Relaxed crystal structures

Cs3NaAu4 (I-43m), relaxed in r2SCAN:
{"group": "I-43m", "cell": {"a": 8.387}, "sites": [["Cs", "6b", 0, 0.5, 0.5], ["Na", "2a", 0, 0, 0], ["Au", "8c", 0.2158, 0.2158, 0.2158]]}

CsAu (C2/c), relaxed in r2SCAN:
{"group": "C2/c", "cell": {"a": 15.038, "b": 7.15, "c": 13.565, "beta": 119.18}, "sites": [["Cs", "8f", 0.3659, 0.6653, 0.3584], ["Cs", "8f", 0.6404, 0.9361, 0.4384], ["Au", "8f", 0.4152, 0.1922, 0.3219], ["Au", "8f", 0.5919, 0.4295, 0.3566]]}

CsRbAu2 (C2/c), relaxed in r2SCAN:
{"group": "C2/c", "cell": {"a": 14.894, "b": 6.987, "c": 13.431, "beta": 119.7}, "sites": [["Cs", "8f", 0.363, 0.6649, 0.3567], ["Rb", "8f", 0.6402, 0.9358, 0.4453], ["Au", "8f", 0.4205, 0.1842, 0.3172], ["Au", "8f", 0.5951, 0.4382, 0.3594]]}

CsAu (P-62m), relaxed in r2SCAN:
{"group": "P-62m", "cell": {"a": 7.978, "c": 4.61}, "sites": [["Cs", "3g", 0.6106, 0, 0.5], ["Au", "3f", 0.2136, 0, 0]]}

CsAu (P63/mmc), relaxed in r2SCAN:
{"group": "P6_3/mmc", "cell": {"a": 5.877, "c": 10.705}, "sites": [["Cs", "2a", 0, 0, 0], ["Cs", "2c", "1/3", "2/3", 0.25], ["Au", "4f", "1/3", "2/3", 0.6161]]}
